Relaxed structures from a DFT study of these cases:
- the reaction InCl3(PEt3)* + PEt3(g) → InCl3(PEt3)2* at a top In atom (originally bonded to 5 O) on bare bixbyite In2O3(111)
- the reaction InCl3(PEt3)2* + 3 H* (on O) → In vacancy holding 3 H + InCl3(PEt3)2(g) at a top In atom (originally bonded to 5 O) on bare bixbyite In2O3(111)
- the reaction In* + 3 HCl(g) + 2 PEt3(g) → In vacancy holding 3 H + InCl3(PEt3)2(g) at a top In atom (originally bonded to 5 O) on bare bixbyite In2O3(111)
- the etch reaction 1/2 In2O3(s) + 3 HCl(g) + 2 PEt3(g) → InCl3(PEt3)2(g) + 1.5 H2O(g) of bulk In2O3 (Ia-3)
- a top In atom (originally bonded to 5 O) carrying 3 Cl and 1 PEt3 (the surface has 3 H on its O atoms) on bare bixbyite In2O3(111)
- a top In atom (originally bonded to 5 O) carrying 3 Cl and 2 PEt3 (the surface has 3 H on its O atoms) on bare bixbyite In2O3(111)

They can include metastable forms and reference structures, such as a clean host or a free molecule. Learned potentials proposed many of the starting structures, and made any amorphous part.

A slab (C12Cl3H33In48O72P2), relaxed in r2SCAN+rVV10 with the first 40 atoms held:
170
Lattice="14.3236 0 0 -7.1618 12.4046 0 0 0 27.5" pbc="T T F"
O -0.072 6.263 6
O 1.769 9.211 6
O -1.705 9.331 6
O 3.417 6.011 6.369
O -3.668 6.436 6.37
O 0.243 12.359 6.369
O 10.505 0.03 6.508
O 8.788 2.981 6.468
O 1.933 3.287 6.508
O 5.347 3.3 6.468
O 7.343 6.12 6.468
O 9.039 9.083 6.508
In -0.003 8.268 6.784
In 6.966 1.944 6.857
In 9.152 5.06 6.857
In 5.36 5.396 6.857
In -1.804 5.543 6.966
In 3.259 8.071 6.965
In -1.463 11.191 6.966
In 10.611 2.016 7.104
In 3.6 2.203 7.105
In 1.517 5.307 7.093
In 7.267 8.181 7.105
In -3.327 8.433 7.094
In 1.802 11.065 7.093
In 0.326 2.225 7.333
In -5.4 11.005 7.333
In 5.066 11.575 7.333
O 1.904 0.682 7.372
O 12.775 1.308 7.37
O 6.798 10.41 7.373
O 5.116 0.781 7.595
O 11.085 4.04 7.595
O 5.277 7.579 7.595
O -0.346 4.232 7.854
O 3.665 9.989 7.854
O -3.326 10.585 7.854
O 1.596 7.308 8.069
O -1.633 7.364 8.07
O 0.03 10.133 8.069
O 7.245 2.197 8.941
O 8.78 5.15 8.947
O 5.444 5.055 8.966
O 10.527 1.809 9.227
O 3.479 2.379 9.248
O 7.476 8.205 9.237
O 1.961 4.842 9.402
O -3.929 8.287 9.352
O 1.977 11.643 9.364
O 0.303 1.988 9.465
O -5.588 11.139 9.475
O 5.281 11.675 9.48
In 10.525 3.986 9.734
In 2.052 0.83 9.791
In 5.364 1.335 9.784
In 12.58 1.361 9.83
In 5.59 7.118 9.757
In 6.853 10.215 9.847
In 0 4.142 9.964
In 7.137 4.13 9.977
In -3.571 10.318 9.96
In 3.566 10.322 9.989
In 1.747 6.893 10.115
In -2.065 7.422 10.107
In 0.298 10.466 10.112
In 8.72 1.147 10.168
In 8.959 6.968 10.165
In 3.831 4.243 10.309
O -0.319 6.261 10.451
O 1.891 8.982 10.484
O -1.589 9.531 10.469
O -1.943 3.398 10.581
O 5.184 9.029 10.607
O -3.24 12.369 10.601
O 6.823 0.112 10.745
O 10.804 5.861 10.701
O 3.82 6.441 10.737
O 5.567 3.103 11.04
O 8.883 3.235 10.965
O 7.099 6.078 11.008
O 1.616 0.931 11.843
O 12.722 0.974 11.893
O 7.149 10.526 11.901
O 0.278 4.048 12.095
O -3.805 10.089 12.099
O 3.475 10.675 12.126
O 9.115 0.737 12.312
O 9.203 7.52 12.339
O 0.336 10.364 12.345
O 3.17 4.251 12.419
O -1.981 7.52 12.395
H 6.456 2.585 12.47
O 1.518 6.957 12.479
In -0.359 6.069 12.601
In 2.015 9.112 12.648
In -1.739 9.57 12.622
In -3.875 12.168 12.73
In 10.718 6.078 12.828
In 3.581 6.273 12.839
In 7.165 0.043 12.861
In 1.766 2.774 12.913
In -1.526 2.982 12.86
In 5.334 9.592 12.865
In 11.067 0.189 12.999
In 9.043 2.899 13.032
In 14.309 0.01 13.116
In 7.418 6.413 13.069
In 8.653 9.489 13.05
H 4.315 2.23 13.207
O 6.97 2.201 13.235
H 5.478 4.638 13.345
O -1.945 5.001 13.486
O 8.972 4.986 13.491
O 3.755 8.25 13.477
O 3.601 1.7 13.592
O 10.933 2.263 13.642
O 5.508 5.573 13.601
O 6.932 8.359 13.656
O -1.854 11.498 13.652
O -5.464 11.395 13.937
O 0.101 2.012 13.965
O 5.402 11.462 13.963
Cl -0.028 8.655 14.662
H 2.858 1.262 15.404
H 5.788 2.291 15.376
Cl -3.404 9.194 15.354
Cl 0.591 12.318 15.457
In -1.572 10.914 15.7
H 4.274 3.096 15.772
H -5.03 12.192 15.937
H 2.156 9.989 15.952
H -1.814 7.011 16.109
C 5.236 2.783 16.178
C 2.581 0.716 16.307
H 0.767 1.807 16.514
H 5.791 3.679 16.462
H -0.33 6.397 16.833
C -1.346 6.728 17.049
H 1.268 7.919 16.961
H 3.34 9.29 17.046
C 2.361 9.767 16.996
P 4.173 0.308 17.072
C 1.611 1.533 17.152
C 5.062 1.878 17.393
H 2.062 2.456 17.526
H -1.892 5.875 17.457
H 2.415 10.716 17.53
C 1.307 8.825 17.566
P -0.438 9.411 17.682
H 6.037 1.606 17.808
H 1.223 0.972 18.005
C -1.376 7.87 18.058
H 4.51 2.388 18.19
H -2.409 8.183 18.234
H -3.663 10.027 18.239
H -5.152 10.942 18.226
H 1.56 8.524 18.59
H -0.102 12.22 18.599
C -4.203 10.826 18.75
C -3.413 12.13 18.753
H -0.979 7.532 19.024
H 3.167 0.529 19.214
C -0.487 10.208 19.339
H 1.297 11.446 19.315
H -2.488 12.051 19.326
C 0.217 11.559 19.406
H -1.542 10.293 19.611
H -4.417 10.5 19.77
H -0.043 9.504 20.052
H 0.015 12.058 20.356

A molecule (C12Cl3H30InP2), relaxed in r2SCAN+rVV10:
48
C12Cl3H30InP2
In -0.065 0.158 0.009
Cl 0.834 -0.389 -2.222
Cl -2.385 0.874 0.082
Cl 1.134 0.01 2.161
P 0.978 2.566 -0.176
C 0.813 3.378 -1.808
C -0.536 3.148 -2.487
C 2.776 2.536 0.164
C 3.547 1.453 -0.582
C 0.378 3.751 1.084
C -1.022 4.309 0.849
H 1.026 4.444 -1.673
H 1.614 2.965 -2.427
H -1.369 3.479 -1.869
H -0.679 2.089 -2.696
H -0.576 3.69 -3.433
H 3.163 3.534 -0.069
H 2.868 2.39 1.243
H 4.613 1.541 -0.37
H 3.408 1.517 -1.662
H 3.221 0.462 -0.268
H 1.115 4.56 1.139
H 0.426 3.208 2.033
H -1.315 4.941 1.688
H -1.757 3.509 0.751
H -1.059 4.921 -0.053
P -0.719 -2.375 0.215
C -1.092 -2.914 1.918
C -2.249 -2.139 2.542
C -2.192 -2.739 -0.8
C -2.717 -4.169 -0.724
C 0.587 -3.504 -0.382
C 1.952 -3.217 0.237
H -0.176 -2.748 2.49
H -1.286 -3.992 1.909
H -2.416 -2.473 3.567
H -2.035 -1.07 2.564
H -3.177 -2.279 1.987
H -2.954 -2.015 -0.5
H -1.911 -2.47 -1.822
H -1.967 -4.894 -1.043
H -3.585 -4.286 -1.374
H -3.029 -4.429 0.289
H 0.273 -4.533 -0.183
H 0.628 -3.368 -1.465
H 2.289 -2.212 -0.02
H 1.933 -3.292 1.325
H 2.691 -3.926 -0.137

A molecule (C12Cl3H30InP2), relaxed in r2SCAN+rVV10:
48
C12Cl3H30InP2
In 0.074 0.192 -0.042
Cl -1.222 -0.715 1.869
Cl 0.652 2.532 0.068
Cl 0.894 -0.883 -2.115
P -2.18 0.477 -1.369
C -3.608 1.09 -0.402
C -3.258 2.192 0.597
C -2.043 1.524 -2.864
C -1.979 3.026 -2.612
C -2.73 -1.119 -2.074
C -2.702 -2.288 -1.098
H -4.378 1.413 -1.111
H -4.002 0.22 0.13
H -2.799 3.053 0.115
H -4.158 2.529 1.112
H -2.56 1.817 1.345
H -1.139 1.174 -3.371
H -2.893 1.272 -3.509
H -2.911 3.399 -2.186
H -1.164 3.28 -1.934
H -1.814 3.552 -3.553
H -3.735 -0.962 -2.481
H -2.061 -1.312 -2.917
H -3.291 -2.092 -0.201
H -1.681 -2.499 -0.777
H -3.098 -3.186 -1.576
P 2.14 -0.828 1.232
C 3.731 -0.653 0.352
C 4.197 0.795 0.224
C 2.391 -0.198 2.936
C 2.033 1.268 3.156
C 1.952 -2.627 1.515
C 1.891 -3.482 0.256
H 4.476 -1.268 0.868
H 3.569 -1.087 -0.638
H 4.433 1.227 1.197
H 5.097 0.847 -0.39
H 3.431 1.417 -0.242
H 1.764 -0.831 3.57
H 3.433 -0.405 3.207
H 2.589 1.934 2.498
H 0.973 1.437 2.968
H 2.244 1.551 4.189
H 2.782 -2.935 2.161
H 1.032 -2.729 2.097
H 2.803 -3.399 -0.337
H 1.061 -3.188 -0.386
H 1.763 -4.531 0.525
